Relaxed structures: Im-3m Li(110) on Cmcm ZrGe2(021)

15 cells of Li(110) on 4 of ZrGe2(021), with [3-3-1] along [100]; the film is strained by +1.0% and −0.4% in the plane and +0.1% along its normal. The learned potential PET-MAD placed the film on the substrate, for up to three pairs of terminations. DFT then relaxed up to 6 Å on each side of the interface, with the rest of the substrate held and the rest of the film rigid, and the same atoms of each slab alone.

The interface (Ge64Li75Zr32), relaxed in r2SCAN+rVV10:
171
Lattice="7.62 0 0 3.81 16.8986 0 0 0 38.4" pbc="T T F"
Ge 1.906 5.065 7.333
Ge 5.716 5.065 7.333
Ge 3.811 13.514 7.333
Ge 7.621 13.514 7.333
Ge 1.909 1.159 7.65
Ge 5.718 1.159 7.65
Ge 3.814 9.609 7.65
Ge 7.624 9.609 7.65
Zr 3.81 6.876 8.476
Zr 7.62 6.876 8.476
Zr 5.715 15.325 8.476
Zr 9.525 15.325 8.476
Zr 3.808 3.267 8.655
Zr 7.618 3.267 8.655
Zr 5.713 11.716 8.655
Zr 9.523 11.716 8.655
Ge 3.814 0.446 9.232
Ge 7.624 0.446 9.232
Ge 5.718 8.895 9.232
Ge 9.528 8.895 9.232
Ge 1.904 5.3 9.806
Ge 5.714 5.3 9.806
Ge 3.809 13.749 9.806
Ge 7.619 13.749 9.806
Ge 1.903 2.878 10.622
Ge 5.713 2.878 10.622
Ge 3.808 11.327 10.622
Ge 7.618 11.327 10.622
Ge 3.81 7.987 11.081
Ge 7.62 7.987 11.081
Ge 5.715 16.436 11.081
Ge 9.525 16.436 11.081
Zr 3.809 5.197 11.831
Zr 7.619 5.197 11.831
Zr 5.714 13.646 11.831
Zr 9.524 13.646 11.831
Zr 3.808 1.482 12.069
Zr 7.618 1.482 12.069
Zr 5.713 9.931 12.069
Zr 9.523 9.931 12.069
Ge 1.905 7.152 12.757
Ge 5.715 7.152 12.757
Ge 3.81 15.601 12.757
Ge 7.62 15.601 12.757
Ge 1.905 3.714 13.148
Ge 5.715 3.714 13.148
Ge 3.81 12.164 13.148
Ge 7.62 12.164 13.148
Ge 1.905 1.312 14.055
Ge 5.715 1.312 14.055
Ge 3.81 9.761 14.055
Ge 7.62 9.761 14.055
Ge 3.81 6.323 14.446
Ge 7.62 6.323 14.446
Ge 5.715 14.773 14.446
Ge 9.525 14.773 14.446
Zr 5.715 11.967 15.15
Zr 3.814 3.52 15.155
Zr 7.625 3.519 15.161
Zr 9.523 11.967 15.154
Zr 1.9 8.291 15.391
Zr 5.708 8.294 15.398
Zr 3.818 16.736 15.39
Zr 7.623 16.742 15.395
Ge 1.903 5.473 16.111
Ge 5.717 5.469 16.1
Ge 3.807 13.917 16.094
Ge 7.624 13.921 16.097
Ge 1.924 2.086 16.573
Ge 5.718 2.095 16.572
Ge 3.807 10.542 16.571
Ge 7.609 10.533 16.565
Ge 3.784 8.145 17.391
Ge 7.62 8.13 17.381
Ge 5.728 16.581 17.392
Ge 9.544 16.581 17.365
Ge 5.717 13.052 17.915
Ge 3.8 4.591 17.952
Ge 7.613 4.587 17.983
Ge 9.521 13.029 17.96
Zr 7.648 1.77 18.524
Zr 9.508 10.228 18.535
Zr 3.832 1.77 18.585
Zr 1.882 6.624 18.646
Zr 5.686 6.667 18.585
Zr 5.705 10.239 18.573
Zr 3.807 15.073 18.602
Zr 7.655 15.094 18.604
Ge 1.92 3.864 19.634
Ge 5.689 3.925 19.593
Ge 3.834 12.338 19.573
Ge 7.563 12.359 19.584
Ge 9.577 16.89 19.846
Ge 3.773 8.423 19.895
Ge 7.584 8.428 19.873
Ge 5.734 16.826 19.893
Li 7.213 5.788 20.949
Li 9.523 13.662 20.964
Li 5.897 14.398 20.971
Li 4.001 6.044 21.074
Li 6.288 2.08 21.316
Li 3.359 10.508 21.324
Li 7.974 10.58 21.307
Li 1.636 1.927 21.352
Li 3.977 3.314 21.499
Li 9.404 7.994 21.531
Li 5.702 8.646 21.531
Li 5.62 11.864 21.456
Li 3.77 16.359 21.515
Li 7.74 16.86 21.502
Li 1.636 4.656 22.046
Li 6.672 3.954 23.747
Li 7.282 13.036 23.736
Li 4.258 13.884 23.741
Li 6.051 7.077 23.943
Li 3.391 8.447 23.875
Li 9.952 11.643 23.9
Li 9.19 15.357 23.888
Li 6.095 16.28 23.867
Li 7.274 0.76 24.047
Li 4.462 1.677 23.984
Li 7.973 9.415 23.958
Li 1.812 2.763 24.139
Li 3.869 5.017 24.052
Li 8.841 6.323 24.136
Li 5.32 10.684 24.055
Li 2.214 1.101 26.436
Li 7.039 2.228 26.436
Li 4.245 3.355 26.436
Li 1.451 4.481 26.436
Li 6.277 5.608 26.436
Li 3.483 6.734 26.436
Li 8.309 7.861 26.436
Li 5.516 8.988 26.436
Li 2.721 10.114 26.436
Li 7.548 11.241 26.436
Li 4.753 12.367 26.436
Li 9.579 13.494 26.436
Li 6.785 14.62 26.436
Li 3.991 15.747 26.436
Li 8.818 16.873 26.436
Li 7.42 0.54 28.853
Li 4.627 1.667 28.853
Li 1.832 2.793 28.853
Li 6.659 3.92 28.853
Li 3.865 5.046 28.853
Li 8.69 6.173 28.853
Li 5.896 7.3 28.853
Li 3.103 8.426 28.853
Li 7.928 9.553 28.853
Li 5.135 10.679 28.853
Li 9.96 11.806 28.853
Li 7.167 12.932 28.853
Li 4.372 14.059 28.853
Li 9.198 15.186 28.853
Li 6.404 16.312 28.853
Li 2.209 1.103 31.217
Li 7.035 2.23 31.217
Li 4.241 3.356 31.217
Li 1.447 4.483 31.217
Li 6.273 5.61 31.217
Li 3.479 6.736 31.217
Li 8.305 7.863 31.217
Li 5.511 8.989 31.217
Li 2.717 10.116 31.217
Li 7.543 11.242 31.217
Li 4.749 12.369 31.217
Li 9.575 13.495 31.217
Li 6.781 14.622 31.217
Li 3.987 15.749 31.217
Li 8.813 16.875 31.217

The strained slab of Im-3m Li(110) alone (Li75), relaxed in r2SCAN+rVV10:
75
Lattice="7.62 0 0 3.81 16.8986 0 0 0 23.04" pbc="T T F"
Li 2.21 1.097 6.742
Li 7.036 2.223 6.742
Li 4.242 3.35 6.742
Li 1.448 4.476 6.742
Li 6.274 5.603 6.742
Li 3.48 6.73 6.742
Li 8.306 7.856 6.742
Li 5.512 8.983 6.742
Li 2.718 10.109 6.742
Li 7.544 11.236 6.742
Li 4.75 12.363 6.742
Li 9.576 13.489 6.742
Li 6.782 14.616 6.742
Li 3.988 15.742 6.742
Li 8.814 16.869 6.742
Li 7.423 0.534 9.104
Li 4.629 1.66 9.104
Li 1.835 2.787 9.104
Li 6.661 3.913 9.104
Li 3.867 5.04 9.104
Li 8.693 6.167 9.104
Li 5.899 7.293 9.104
Li 3.105 8.42 9.104
Li 7.931 9.546 9.104
Li 5.137 10.673 9.104
Li 9.963 11.8 9.104
Li 7.169 12.926 9.104
Li 4.375 14.053 9.104
Li 9.201 15.179 9.104
Li 6.407 16.306 9.104
Li 2.216 1.094 11.517
Li 7.042 2.221 11.517
Li 4.248 3.348 11.517
Li 1.454 4.474 11.517
Li 6.28 5.601 11.517
Li 3.486 6.727 11.517
Li 8.312 7.854 11.517
Li 5.518 8.98 11.517
Li 2.724 10.107 11.517
Li 7.55 11.233 11.517
Li 4.756 12.36 11.517
Li 9.582 13.487 11.517
Li 6.788 14.613 11.517
Li 3.994 15.74 11.517
Li 8.82 16.866 11.517
Li 7.423 0.533 13.935
Li 4.629 1.66 13.935
Li 1.835 2.786 13.935
Li 6.661 3.913 13.935
Li 3.867 5.039 13.935
Li 8.693 6.166 13.935
Li 5.899 7.293 13.935
Li 3.105 8.419 13.935
Li 7.931 9.546 13.935
Li 5.137 10.672 13.935
Li 9.963 11.799 13.935
Li 7.169 12.925 13.935
Li 4.375 14.052 13.935
Li 9.201 15.178 13.935
Li 6.407 16.305 13.935
Li 2.212 1.096 16.298
Li 7.037 2.223 16.298
Li 4.244 3.349 16.298
Li 1.45 4.476 16.298
Li 6.275 5.602 16.298
Li 3.481 6.729 16.298
Li 8.307 7.856 16.298
Li 5.513 8.982 16.298
Li 2.72 10.109 16.298
Li 7.545 11.235 16.298
Li 4.752 12.362 16.298
Li 9.578 13.488 16.298
Li 6.784 14.615 16.298
Li 3.99 15.742 16.298
Li 8.816 16.868 16.298
